Relaxed structures: P-3m1 SnS2(0001) on R-3c InF3(0001)

7 cells of SnS2(0001) on 4 of InF3(0001), with [41-50] along [1-210]; the film is strained by +4.9% and +4.9% in the plane and −4.6% along its normal. The learned potential PET-MAD placed the film on the substrate, for up to three pairs of terminations. DFT then relaxed up to 6 Å on each side of the interface, with the rest of the substrate held and the rest of the film rigid, and the same atoms of each slab alone.

The interface (96 F, 32 In, 56 S and 28 Sn atoms), relaxed in r2SCAN+rVV10:
212
Lattice="-10.1654 0 0 5.0827 -8.8035 0 0 0 53.76" pbc="T T F"
F -5.033 -4.46 7.006
F -7.574 -0.059 7.006
F 2.999 -7.715 7.108
F 2.287 -5.226 7.112
F 0.457 -3.313 7.108
F -0.255 -0.824 7.112
F -0.25 -7.017 7.246
F -2.792 -2.615 7.246
F -4.335 -6.944 7.265
F -6.876 -2.542 7.265
F -1.809 -5.168 7.422
F -4.351 -0.766 7.422
In -6.12 -6.057 7.858
In -8.661 -1.655 7.858
In -2.359 -7.075 8.012
In 0.297 -5.178 7.956
In -4.901 -2.673 8.012
In -2.245 -0.776 7.956
F -6.063 -4.487 9.359
F -8.604 -0.085 9.359
F 4.204 -7.336 9.518
F -3.327 -5.939 9.547
F 1.635 -5.784 9.506
F 1.663 -2.934 9.518
F -5.868 -1.537 9.547
F -0.906 -1.382 9.506
F -1.033 -7.408 9.624
F -3.575 -3.006 9.624
F -0.732 -4.428 9.652
F -3.274 -0.027 9.652
In -2.52 -4.416 10.731
In -5.061 -0.015 10.731
In 5.068 -8.783 10.776
In 2.527 -4.381 10.776
F -1.673 -8.768 11.978
F 3.409 -8.768 11.978
F -4.215 -7.372 11.978
F 0.868 -7.372 11.978
F -1.736 -5.869 11.978
F 3.347 -5.869 11.978
F -4.215 -4.366 11.978
F 0.868 -4.366 11.978
F -6.756 -2.97 11.978
F -1.673 -2.97 11.978
F -4.277 -1.467 11.978
F 0.805 -1.467 11.978
In -2.541 -7.336 13.213
In 2.541 -7.336 13.213
In -5.083 -2.935 13.213
In 0 -2.935 13.213
F -0.868 -7.3 14.448
F 4.215 -7.3 14.448
F -3.409 -5.905 14.448
F 1.673 -5.905 14.448
F -5.888 -4.402 14.448
F -0.806 -4.402 14.448
F -3.409 -2.898 14.448
F 1.673 -2.898 14.448
F -5.951 -1.503 14.448
F -0.868 -1.503 14.448
F -8.43 0 14.448
F -3.347 0 14.448
In -5.083 -5.869 15.683
In 0 -5.869 15.683
In -7.624 -1.467 15.683
In -2.541 -1.467 15.683
F -4.277 -7.336 16.918
F 0.805 -7.336 16.918
F -6.756 -5.833 16.918
F -1.673 -5.833 16.918
F -4.215 -4.438 16.918
F 0.868 -4.438 16.918
F -6.819 -2.935 16.918
F -1.736 -2.935 16.918
F -9.297 -1.431 16.918
F -4.215 -1.431 16.918
F -6.756 -0.036 16.918
F -1.673 -0.036 16.918
In -2.541 -4.402 18.154
In 2.541 -4.402 18.154
In -5.083 0 18.154
In 0 0 18.154
F -3.409 -8.768 19.389
F 1.673 -8.768 19.389
F -0.868 -7.372 19.389
F 4.215 -7.372 19.389
F -3.347 -5.869 19.389
F 1.736 -5.869 19.389
F -5.951 -4.366 19.389
F -0.868 -4.366 19.389
F -3.409 -2.97 19.389
F 1.673 -2.97 19.389
F -5.888 -1.467 19.389
F -0.806 -1.467 19.389
In 2.54 -7.355 20.598
In -2.572 -7.338 20.633
In 0 -2.925 20.592
In -5.093 -2.934 20.651
F -1.53 -8.784 21.681
F -4.354 -7.295 21.724
F -6.897 -2.954 21.682
F -6.709 -5.936 21.798
F -3.98 -4.288 21.763
F -9.185 -1.53 21.8
F -4.289 -1.378 21.815
F 0.906 -7.223 21.922
F 0.802 -4.378 21.85
F -1.837 -5.906 21.962
F -1.569 -2.675 21.96
F 3.422 -8.633 22.08
In -5.361 -0.331 23.321
In -5.605 -6.815 23.381
In -7.976 -2.256 23.361
In 0.824 -5.688 23.458
In -2.961 -4.911 23.494
In -1.671 -1.386 23.623
F -5.869 -2.249 23.911
F -5.085 -4.921 24.029
F -3.529 -6.803 24.093
F 2.543 -6.647 24.107
F -0.941 -4.773 24.124
F -7.451 -0.401 24.06
F -0.317 -7.267 24.18
F 2.019 -4.121 24.2
F -2.848 -3.003 24.246
F 0.185 -2.191 24.175
F -3.459 -0.445 24.18
F 4.419 -8.556 24.477
S -3.031 -5.472 26.933
S -2.266 -1.699 26.946
S -0.124 -8.049 26.993
S 3.519 -6.739 26.978
S 0.605 -4.275 26.976
S -5.954 -2.984 26.968
S -8.841 -0.485 26.961
Sn -2.315 -7.617 28.341
Sn -5.225 -5.068 28.349
Sn -1.573 -3.826 28.331
Sn 1.329 -6.339 28.392
Sn -8.113 -2.564 28.383
Sn -4.499 -1.315 28.367
Sn -0.842 -0.041 28.352
S -4.468 -7.16 29.745
S -0.879 -5.935 29.748
S -3.753 -3.4 29.744
S 2.054 -8.443 29.759
S -7.392 -4.66 29.786
S -0.139 -2.154 29.759
S -6.666 -0.89 29.78
S -0.144 -8.011 32.633
S 3.486 -6.753 32.633
S -3.049 -5.495 32.633
S 0.582 -4.238 32.633
S -5.953 -2.98 32.633
S -2.323 -1.723 32.633
S -8.857 -0.465 32.633
Sn -2.324 -7.594 34.033
Sn 1.306 -6.336 34.033
Sn -5.229 -5.078 34.033
Sn -1.598 -3.821 34.033
Sn -8.133 -2.563 34.033
Sn -4.503 -1.305 34.033
Sn -0.872 -0.048 34.033
S 2.031 -8.431 35.431
S -4.503 -7.173 35.431
S -0.873 -5.916 35.431
S -7.408 -4.658 35.431
S -3.777 -3.401 35.431
S -0.147 -2.143 35.431
S -6.682 -0.885 35.431
S -0.144 -8.011 38.29
S 3.486 -6.753 38.29
S -3.049 -5.495 38.29
S 0.582 -4.238 38.29
S -5.953 -2.98 38.29
S -2.323 -1.723 38.29
S -8.857 -0.465 38.29
Sn -2.324 -7.594 39.69
Sn 1.306 -6.336 39.69
Sn -5.229 -5.078 39.69
Sn -1.598 -3.821 39.69
Sn -8.133 -2.563 39.69
Sn -4.503 -1.305 39.69
Sn -0.872 -0.048 39.69
S 2.031 -8.431 41.088
S -4.503 -7.173 41.088
S -0.873 -5.916 41.088
S -7.408 -4.658 41.088
S -3.777 -3.401 41.088
S -0.147 -2.143 41.088
S -6.682 -0.885 41.088
S -0.148 -8.012 43.96
S 3.483 -6.754 43.96
S -3.052 -5.496 43.96
S 0.578 -4.239 43.96
S -5.957 -2.981 43.96
S -2.326 -1.723 43.96
S -8.861 -0.466 43.96
Sn -2.326 -7.592 45.363
Sn 1.304 -6.335 45.363
Sn -5.231 -5.077 45.363
Sn -1.6 -3.819 45.363
Sn -8.135 -2.562 45.363
Sn -4.505 -1.304 45.363
Sn -0.874 -0.047 45.363
S 2.029 -8.431 46.761
S -4.505 -7.173 46.761
S -0.875 -5.916 46.761
S -7.41 -4.658 46.761
S -3.779 -3.401 46.761
S -0.149 -2.143 46.761
S -6.684 -0.885 46.761

The strained slab of P-3m1 SnS2(0001) alone (56 S and 28 Sn atoms), relaxed in r2SCAN+rVV10:
84
Lattice="-10.1654 0 0 5.0827 -8.8035 0 0 0 33.6" pbc="T T F"
S -0.401 -8.007 6.902
S 3.23 -6.749 6.901
S -3.307 -5.492 6.9
S 0.325 -4.234 6.902
S -6.211 -2.977 6.903
S -2.58 -1.718 6.902
S -9.113 -0.46 6.901
Sn -2.579 -7.588 8.3
Sn 1.052 -6.33 8.299
Sn -5.483 -5.073 8.299
Sn -1.853 -3.816 8.298
Sn -8.389 -2.558 8.299
Sn -4.758 -1.3 8.299
Sn -1.126 -0.042 8.299
S 1.778 -8.428 9.702
S -4.757 -7.17 9.701
S -1.127 -5.912 9.702
S 2.504 -4.654 9.701
S -4.031 -3.397 9.702
S -0.4 -2.14 9.701
S -6.936 -0.881 9.702
S -0.402 -8.01 12.573
S 3.228 -6.752 12.573
S -3.306 -5.494 12.573
S 0.324 -4.237 12.573
S -6.211 -2.979 12.573
S -2.58 -1.721 12.573
S -9.115 -0.464 12.573
Sn -2.582 -7.593 13.973
Sn 1.048 -6.335 13.973
Sn -5.486 -5.077 13.973
Sn -1.856 -3.82 13.973
Sn -8.391 -2.562 13.973
Sn -4.76 -1.304 13.973
Sn -1.13 -0.047 13.973
S 1.774 -8.43 15.371
S -4.761 -7.172 15.371
S -1.131 -5.915 15.371
S 2.5 -4.657 15.371
S -4.035 -3.4 15.371
S -0.405 -2.142 15.371
S -6.939 -0.884 15.371
S -0.402 -8.01 18.23
S 3.228 -6.752 18.23
S -3.306 -5.494 18.23
S 0.324 -4.237 18.23
S -6.211 -2.979 18.23
S -2.58 -1.721 18.23
S -9.115 -0.464 18.23
Sn -2.582 -7.593 19.63
Sn 1.048 -6.335 19.63
Sn -5.486 -5.077 19.63
Sn -1.856 -3.82 19.63
Sn -8.391 -2.562 19.63
Sn -4.76 -1.304 19.63
Sn -1.13 -0.047 19.63
S 1.774 -8.43 21.028
S -4.761 -7.172 21.028
S -1.131 -5.915 21.028
S 2.5 -4.657 21.028
S -4.035 -3.4 21.028
S -0.405 -2.142 21.028
S -6.939 -0.884 21.028
S -0.405 -8.011 23.9
S 3.225 -6.753 23.9
S -3.31 -5.495 23.9
S 0.321 -4.238 23.9
S -6.214 -2.98 23.9
S -2.584 -1.722 23.9
S -9.119 -0.465 23.9
Sn -2.584 -7.591 25.302
Sn 1.046 -6.334 25.302
Sn -5.489 -5.076 25.302
Sn -1.858 -3.818 25.302
Sn -8.393 -2.561 25.302
Sn -4.762 -1.303 25.302
Sn -1.132 -0.045 25.302
S 1.772 -8.43 26.7
S -4.763 -7.172 26.7
S -1.133 -5.915 26.7
S 2.498 -4.657 26.7
S -4.037 -3.4 26.7
S -0.407 -2.142 26.7
S -6.941 -0.884 26.7
